Relaxed surfaces of Cd2NiO4 (P4122)

Miller indices refer to the conventional cell with roughly a = 6.3 Å, c = 8.3 Å. A slab's termination, or an adsorbate's site, needn't be the most stable one. Unless it was free, the lattice is the bulk crystal's, which may come from another functional.

A (001) slab (32 Cd, 16 Ni and 64 O atoms), relaxed in r2SCAN+U:
112
Lattice="9.1502 0 0 0 9.1502 0 0 0 30.3939" pbc="T T F"
Cd 3.495 1.517 7.708
O 8.398 3.325 8.04
O 2.875 3.589 7.956
O 7.255 8.216 7.989
O 3.636 8.278 7.997
Cd 8.008 1.173 8.097
Cd 3.184 6.015 8.15
O 5.572 0.937 8.273
O 1.178 1.563 8.263
Ni 1.043 3.466 8.322
Ni 5.486 8.205 8.333
O 1.028 5.329 8.37
O 5.363 6.317 8.64
Cd 6.865 4.642 8.895
Cd 2.107 9.058 9.542
O 5.691 3.013 9.996
O 1.117 3.666 10.113
O 0.936 7.399 10.069
Cd 7.892 7.821 10.063
O 5.582 8.44 10.104
Ni 5.63 1.14 10.16
Cd 3.5 3.511 10.168
Ni 0.991 5.546 10.215
O 7.517 0.967 10.349
O 3.752 1.215 10.288
O 8.265 5.572 10.35
O 2.87 5.602 10.411
Cd 4.608 6.74 11.119
Cd 9.075 2.184 11.256
O 1.659 0.95 11.888
O 5.437 1.143 12.029
O 0.814 5.615 12.082
O 6.214 5.612 12.053
Ni 3.56 1.06 12.155
Cd 5.826 3.395 12.205
Ni 8.102 5.608 12.207
O 8.133 7.503 12.338
Cd 1.225 7.845 12.27
O 3.515 8.314 12.287
O 3.581 2.944 12.414
O 8.066 3.755 12.371
Cd 6.951 9.144 13.139
Cd 2.38 4.591 13.216
O 8.174 1.677 13.926
O 3.492 0.855 14.006
O 3.574 6.25 14
O 8.077 5.453 14.083
Cd 1.254 1.272 14.16
Ni 8.13 3.58 14.216
Cd 5.816 5.841 14.247
Ni 3.552 8.139 14.17
O 5.415 8.097 14.314
O 0.845 3.522 14.362
O 6.241 3.607 14.445
O 1.652 8.187 14.437
Cd 4.569 2.386 15.139
Cd 0.006 6.961 15.254
O 7.484 8.182 15.949
O 2.923 3.612 15.957
O 3.73 8.097 16.032
Cd 7.909 1.266 16.147
O 8.31 3.522 16.08
Ni 1.023 3.564 16.224
Cd 3.321 5.847 16.234
Ni 5.595 8.155 16.178
O 5.649 0.878 16.311
O 1.001 1.675 16.394
O 1.084 5.43 16.388
O 5.551 6.252 16.468
Cd 2.195 0.016 17.178
Cd 6.775 4.569 17.255
O 0.994 7.519 17.98
O 5.659 8.33 18.023
O 5.592 2.928 18.056
Cd 3.35 3.27 18.124
O 1.06 3.739 18.106
Ni 5.624 1.033 18.187
Ni 1.015 5.635 18.239
Cd 7.899 7.97 18.189
O 3.761 1.04 18.312
O 7.511 1.037 18.341
O 8.289 5.718 18.365
O 2.916 5.525 18.506
Cd 4.651 6.759 19.138
Cd 9.118 2.165 19.275
O 1.705 1.027 19.983
O 5.46 0.997 20.044
O 6.209 5.542 20.045
O 0.823 5.79 20.106
Ni 3.584 0.971 20.179
Ni 8.096 5.715 20.234
Cd 1.075 8.086 20.226
O 3.639 2.824 20.325
Cd 5.833 3.246 20.331
O 8.143 3.864 20.29
O 3.458 8.241 20.281
O 8.035 7.588 20.398
Cd 2.468 4.483 20.852
Cd 6.86 0.067 21.499
O 8.362 1.742 21.754
O 3.547 0.754 22.024
Ni 8.24 3.63 22.061
O 8.154 5.512 22.121
O 3.397 6.138 22.131
Ni 3.532 8.042 22.072
Cd 1.392 1.44 22.243
Cd 5.718 5.748 22.297
O 6.47 3.641 22.405
O 0.939 3.703 22.397
O 5.328 7.901 22.353
O 1.7 8.164 22.438
Cd 1.08 6.092 22.686

A (001) slab (16 Cd, 8 Ni and 32 O atoms), relaxed in r2SCAN+U with the first 25 atoms held:
56
Lattice="6.4702 0 0 0 6.4702 0 0 0 29.6188" pbc="T T F"
Cd 0 4.707 11.419
Ni 3.235 4.683 11.419
O 1.878 3.398 11.56
O 4.599 5.995 11.645
Cd 4.918 1.552 12.42
O 0.476 1.871 13.195
O 3.072 4.592 13.28
Cd 1.763 0 13.421
Ni 1.787 3.235 13.421
O 3.072 1.878 13.562
O 0.476 4.599 13.647
Cd 4.918 4.918 14.422
O 4.599 0.476 15.197
O 1.878 3.072 15.282
Cd 0 1.763 15.423
Ni 3.235 1.787 15.423
O 1.871 0.476 15.648
O 4.592 3.072 15.563
Cd 1.552 4.918 16.424
O 5.995 4.599 17.199
O 3.398 1.878 17.284
Cd 4.707 0 17.424
Ni 4.683 3.235 17.424
O 3.398 4.592 17.565
O 5.995 1.871 17.65
O 4.438 0.667 7.28
O 1.754 3.008 7.281
Cd 6.374 1.846 7.383
Ni 3.11 1.835 7.629
O 4.47 3.105 7.603
O 1.702 0.572 7.884
Cd 1.62 4.922 8.216
O 6.051 4.517 9.242
Cd 4.772 6.378 9.326
O 3.378 1.908 9.397
Ni 4.673 3.244 9.445
O 3.391 4.61 9.572
O 5.912 1.836 9.675
Cd 1.465 1.515 10.377
O 1.874 6.002 11.246
O 4.592 3.41 11.311
Cd 1.545 1.559 18.344
O 4.587 3.382 19.327
O 1.919 6.077 19.333
Cd 0.077 4.765 19.366
O 1.868 3.41 19.518
Ni 3.234 4.683 19.455
O 4.64 5.922 19.63
Cd 4.581 1.418 20.364
Ni 1.677 3.278 21.437
O 3.085 4.556 21.359
Cd 1.548 0.181 21.544
O 0.158 2.104 21.476
O 2.881 1.898 21.713
O 0.499 4.73 21.706
Cd 5.044 3.801 21.843

A (111) slab (24 Cd, 12 Ni and 48 O atoms), relaxed in r2SCAN+U with the first 30 atoms held:
84
Lattice="9.1502 0 0 4.5751 9.2219 0 0 0 26.1359" pbc="T T F"
O 5.562 1.925 11.001
Cd 11.53 5.551 11.162
O 5.562 9.177 11.324
O 8.075 4.386 11.469
Cd 12.479 8.777 11.57
Cd 5.822 4.064 11.748
O 10.225 8.7 11.989
Cd 9.15 2.633 12.236
O 3.589 4.055 12.218
Ni 8.126 5.912 12.548
O 6.234 6.127 12.627
O 9.995 6.009 12.662
Ni 5.599 1.182 12.756
O 3.731 1.33 12.781
O 7.491 1.36 12.901
Cd 6.77 9.027 13.149
O 12.066 7.473 13.397
O 8.306 7.503 13.516
Ni 10.174 7.65 13.541
O 5.419 2.824 13.635
O 1.659 2.706 13.67
Ni 3.551 2.92 13.749
O 8.164 4.778 14.079
Cd 4.575 6.2 14.061
O 5.65 0.133 14.308
Cd 10.397 4.769 14.549
Cd 7.904 0.056 14.727
O 3.5 4.447 14.828
O 5.562 8.877 14.974
Cd 6.955 3.282 15.135
O 5.191 2.764 7.626
O 3.444 6.587 7.571
Cd 3.315 1.864 7.697
Cd 10.527 6.238 7.894
O 1.079 1.767 8.005
O 8.41 5.967 8.026
Cd 7.11 7.488 8.079
Cd 4.604 4.807 8.2
O 5.301 8.305 8.546
Ni 12.622 8.087 8.647
O 10.818 8.368 8.561
O 8.305 3.491 8.881
Cd 6.672 1.998 8.97
Ni 10.104 3.352 8.978
O 2.774 3.671 8.952
O 2.895 0.312 9.264
O 8.256 0.541 9.498
Ni 0.994 0.643 9.501
O 6.26 5.149 9.623
Ni 8.144 5.122 9.741
O 9.972 4.996 9.752
Cd 9.271 8.529 10.119
O 3.583 7.04 10.167
O 1.151 2.246 10.392
Cd 3.391 2.328 10.749
Cd 5.78 7.042 10.702
O 8.1 6.729 10.765
O 10.208 6.908 15.266
O 3.544 2.112 15.412
Cd 8.027 6.502 15.597
Cd 1.375 1.729 15.845
O 5.716 6.502 15.885
O 8.198 1.768 16.104
Cd 4.583 0.435 16.356
Ni 3.577 3.642 16.545
O 5.408 3.767 16.555
O 10.832 3.78 16.604
Ni 5.603 8.153 16.757
O 7.494 8.306 16.823
O 12.876 8.252 16.769
O 7.367 5.106 17.304
Ni 5.55 5.423 17.308
Cd 11.311 6.802 17.357
O 3.763 5.22 17.508
Ni 8.115 0.716 17.578
O 6.307 0.361 17.696
O 0.79 0.529 17.663
O 3.786 2.47 17.935
Cd 9.214 3.96 18.105
O 5.671 7.025 18.255
Cd 5.864 2.448 18.418
O 7.987 2.21 18.648
O 9.757 6.041 18.606
Cd 7.889 6.982 18.58
